Relaxed structures: Sc3Ir6AlGa20

A second Al atom was put on Ga sites at different distances from the first, in Al-doped ScIr2Ga7. All runs used one cell of 30 atoms, in which the atoms and the lattice relaxed.

Sc3Ir6AlGa20 (C2), relaxed in r2SCAN:
{"group": "C2", "cell": {"a": 5.864, "b": 19.768, "c": 9.285, "beta": 108.32}, "sites": [["Al", "2a", 0, 0.2267, 0], ["Ga", "2a", 0, 0.0836, 0], ["Ga", "2a", 0, 0.4358, 0], ["Ga", "2a", 0, 0.5835, 0], ["Ga", "2a", 0, 0.7314, 0], ["Ga", "2a", 0, 0.9356, 0], ["Ga", "2b", 0, 0.8334, 0.5], ["Ga", "4c", 0.1635, 0.2314, 0.331], ["Ga", "4c", 0.1653, 0.332, 0.8351], ["Ga", "4c", 0.1659, 0.4359, 0.3329], ["Ga", "4c", 0.1664, 0.7315, 0.3345], ["Ga", "4c", 0.1668, 0.0834, 0.3326], ["Ga", "4c", 0.167, 0.9362, 0.3334], ["Ga", "4c", 0.1707, 0.5831, 0.335], ["Ir", "2b", 0, 0.164, 0.5], ["Ir", "2b", 0, 0.5034, 0.5], ["Ir", "4c", 0.1656, 0.6638, 0.8328], ["Ir", "4c", 0.167, 0.0032, 0.8339], ["Sc", "2b", 0, 0.3339, 0.5], ["Sc", "4c", 0.1643, 0.8341, 0.8319]]}

Sc3Ir6AlGa20 (C2), relaxed in PBEsol:
{"group": "C2", "cell": {"a": 5.838, "b": 19.727, "c": 9.237, "beta": 108.3}, "sites": [["Al", "2b", 0, 0.5606, 0.5], ["Ga", "2a", 0, 0.1667, 0], ["Ga", "2b", 0, 0.0655, 0.5], ["Ga", "2b", 0, 0.2682, 0.5], ["Ga", "2b", 0, 0.4169, 0.5], ["Ga", "2b", 0, 0.7684, 0.5], ["Ga", "2b", 0, 0.9167, 0.5], ["Ga", "4c", 0.1643, 0.5655, 0.8314], ["Ga", "4c", 0.1653, 0.6655, 0.335], ["Ga", "4c", 0.1662, 0.7684, 0.833], ["Ga", "4c", 0.1667, 0.4166, 0.8327], ["Ga", "4c", 0.1668, 0.0656, 0.8342], ["Ga", "4c", 0.1671, 0.2688, 0.8333], ["Ga", "4c", 0.1707, 0.9164, 0.835], ["Ir", "2a", 0, 0.4973, 0], ["Ir", "2a", 0, 0.8368, 0], ["Ir", "4c", 0.165, 0.9969, 0.3325], ["Ir", "4c", 0.1669, 0.3366, 0.334], ["Sc", "2a", 0, 0.6673, 0], ["Sc", "4c", 0.1642, 0.1674, 0.3319]]}

Sc3Ir6Al2Ga19 (C2), close pair, relaxed in r2SCAN:
{"group": "C2", "cell": {"a": 5.862, "b": 19.76, "c": 9.284, "beta": 108.36}, "sites": [["Al", "2b", 0, 0.4164, 0.5], ["Al", "2b", 0, 0.56, 0.5], ["Ga", "2a", 0, 0.1666, 0], ["Ga", "2b", 0, 0.0644, 0.5], ["Ga", "2b", 0, 0.27, 0.5], ["Ga", "2b", 0, 0.7693, 0.5], ["Ga", "2b", 0, 0.9169, 0.5], ["Ga", "4c", 0.1643, 0.5648, 0.8312], ["Ga", "4c", 0.1648, 0.7688, 0.8329], ["Ga", "4c", 0.1652, 0.6654, 0.3351], ["Ga", "4c", 0.1655, 0.4167, 0.8307], ["Ga", "4c", 0.1662, 0.0649, 0.834], ["Ga", "4c", 0.1663, 0.2694, 0.8339], ["Ga", "4c", 0.1708, 0.9164, 0.8357], ["Ir", "2a", 0, 0.4976, 0], ["Ir", "2a", 0, 0.8367, 0], ["Ir", "4c", 0.1672, 0.3368, 0.3333], ["Ir", "4c", 0.1672, 0.9966, 0.3334], ["Sc", "2a", 0, 0.6671, 0], ["Sc", "4c", 0.1638, 0.1675, 0.3321]]}

Sc3Ir6Al2Ga19 (C2), close pair, relaxed in PBEsol:
{"group": "C2", "cell": {"a": 5.834, "b": 19.72, "c": 9.235, "beta": 108.34}, "sites": [["Al", "2b", 0, 0.4164, 0.5], ["Al", "2b", 0, 0.5607, 0.5], ["Ga", "2a", 0, 0.1666, 0], ["Ga", "2b", 0, 0.0652, 0.5], ["Ga", "2b", 0, 0.2691, 0.5], ["Ga", "2b", 0, 0.7686, 0.5], ["Ga", "2b", 0, 0.9168, 0.5], ["Ga", "4c", 0.1647, 0.5655, 0.8313], ["Ga", "4c", 0.1652, 0.768, 0.833], ["Ga", "4c", 0.1657, 0.6656, 0.3352], ["Ga", "4c", 0.1657, 0.4167, 0.8312], ["Ga", "4c", 0.1664, 0.2687, 0.8336], ["Ga", "4c", 0.1665, 0.0657, 0.8338], ["Ga", "4c", 0.1707, 0.9165, 0.8357], ["Ir", "2a", 0, 0.4975, 0], ["Ir", "2a", 0, 0.8367, 0], ["Ir", "4c", 0.1664, 0.9964, 0.3331], ["Ir", "4c", 0.1673, 0.337, 0.3333], ["Sc", "2a", 0, 0.6671, 0], ["Sc", "4c", 0.164, 0.1675, 0.3322]]}

Sc3Ir6Al2Ga19 (P1), middle pair, relaxed in r2SCAN:
30
Lattice="4.1434 4.1479 -0.0004 4.1562 -8.3085 0.0007 -2.0717 -2.0731 -9.8736" pbc="T T T"
Ga -0.015 -4.151 -9.845
Ga 0.02 -0.002 -9.847
Ga 2.076 -8.299 -7.864
Ga 4.161 -6.252 -7.868
Ga 2.088 -4.158 -7.857
Ga -0.001 -2.076 -7.868
Ga 4.143 -2.058 -7.841
Al 2.071 -0.002 -7.768
Ir 2.082 -6.232 -6.521
Ir 6.227 -6.226 -6.528
Ir 2.072 -2.084 -6.518
Ga 4.166 -6.241 -4.937
Ga 2.077 -4.175 -4.93
Ga 6.219 -4.123 -4.928
Ga -0.004 -2.071 -4.941
Al 4.145 -2.077 -4.94
Ga 2.084 -0.014 -4.941
Ir 4.155 -4.156 -3.367
Ir 4.142 0 -3.363
Ir 0.003 -0.004 -3.349
Ga 4.151 -6.231 -2.025
Ga 6.224 -4.169 -2.022
Ga 2.078 -4.149 -2.032
Ga 4.151 -2.082 -2.048
Ga 2.076 0.002 -2.018
Ga 4.15 2.072 -2.016
Sc 4.154 -8.293 -0.015
Sc 4.147 -4.152 -0.012
Ga 6.223 -2.081 -0.001
Sc 4.155 -0.024 -0.014

Sc3Ir6Al2Ga19 (P1), middle pair, relaxed in PBEsol:
30
Lattice="4.1229 4.13 -0.0002 4.1328 -8.2699 0.0005 -2.0616 -2.0645 -9.8557" pbc="T T T"
Ga -0.014 -4.132 -9.832
Ga 0.019 -0.002 -9.834
Ga 2.065 -8.26 -7.866
Ga 4.138 -6.22 -7.868
Ga 2.073 -4.14 -7.859
Ga -0.001 -2.066 -7.869
Ga 4.121 -2.052 -7.843
Al 2.061 -0.002 -7.766
Ir 2.07 -6.203 -6.507
Ir 6.194 -6.192 -6.512
Ir 2.059 -2.078 -6.502
Ga 4.142 -6.211 -4.927
Ga 2.065 -4.156 -4.922
Ga 6.188 -4.105 -4.92
Ga -0.005 -2.062 -4.929
Al 4.123 -2.067 -4.93
Ga 2.071 -0.011 -4.933
Ir 4.132 -4.137 -3.361
Ir 4.12 0.001 -3.359
Ir 0.004 -0.004 -3.346
Ga 4.131 -6.202 -2.006
Ga 2.066 -4.131 -2.012
Ga 6.191 -4.146 -2.003
Ga 4.127 -2.071 -2.028
Ga 2.066 0.002 -1.999
Ga 4.128 2.064 -1.999
Sc 4.13 -8.254 -0.015
Sc 4.125 -4.133 -0.012
Ga 6.19 -2.07 -0.002
Sc 4.133 -0.022 -0.015

Sc3Ir6Al2Ga19 (P1), far pair, relaxed in r2SCAN:
30
Lattice="4.1431 4.1484 -0.0004 4.1554 -8.3092 0.0009 -2.0716 -2.0732 -9.8729" pbc="T T T"
Ga -0.014 -4.151 -9.846
Ga 0.021 0 -9.847
Ga 2.067 -8.303 -7.869
Ga 4.157 -6.258 -7.861
Ga 0.003 -2.071 -7.863
Ga 4.144 -2.057 -7.853
Ga 2.087 -4.159 -7.844
Al 2.077 0.002 -7.772
Ir 2.082 -6.232 -6.519
Ir 6.226 -6.225 -6.527
Ir 2.073 -2.084 -6.519
Ga 4.147 -6.224 -4.937
Al 2.075 -4.173 -4.931
Ga 6.234 -4.139 -4.928
Ga 0.013 -2.088 -4.94
Ga 4.143 -2.078 -4.938
Ga 2.068 0.004 -4.942
Ir 4.152 -4.159 -3.366
Ir 4.143 0.001 -3.363
Ir 0.005 -0.004 -3.349
Ga 4.159 -6.229 -2.028
Ga 2.077 -4.151 -2.042
Ga 6.227 -4.161 -2.018
Ga 4.148 -2.082 -2.038
Ga 2.074 -0.006 -2.013
Ga 4.141 2.07 -2.022
Sc 4.153 -8.294 -0.014
Sc 4.147 -4.152 -0.011
Ga 6.22 -2.082 -0.001
Sc 4.154 -0.024 -0.014

Sc3Ir6Al2Ga19 (P1), far pair, relaxed in PBEsol:
30
Lattice="4.1226 4.1307 -0.0003 4.132 -8.2708 0.0007 -2.0613 -2.0646 -9.8549" pbc="T T T"
Ga -0.014 -4.132 -9.832
Ga 0.019 -0.001 -9.833
Ga 2.059 -8.265 -7.87
Ga 4.134 -6.225 -7.861
Ga 0.003 -2.063 -7.863
Ga 4.121 -2.05 -7.855
Ga 2.073 -4.141 -7.847
Al 2.065 0.002 -7.77
Ir 2.069 -6.204 -6.506
Ir 6.193 -6.192 -6.511
Ir 2.062 -2.077 -6.503
Ga 4.126 -6.197 -4.927
Al 2.063 -4.154 -4.922
Ga 6.2 -4.119 -4.92
Ga 0.01 -2.076 -4.929
Ga 4.121 -2.068 -4.928
Ga 2.058 0.004 -4.934
Ir 4.13 -4.139 -3.361
Ir 4.12 0.001 -3.359
Ir 0.005 -0.003 -3.346
Ga 4.138 -6.2 -2.009
Ga 2.065 -4.133 -2.022
Ga 6.194 -4.14 -1.998
Ga 4.125 -2.072 -2.018
Ga 2.063 -0.005 -1.993
Ga 4.121 2.061 -2.004
Sc 4.129 -8.256 -0.014
Sc 4.125 -4.133 -0.012
Ga 6.188 -2.071 -0.001
Sc 4.132 -0.022 -0.015
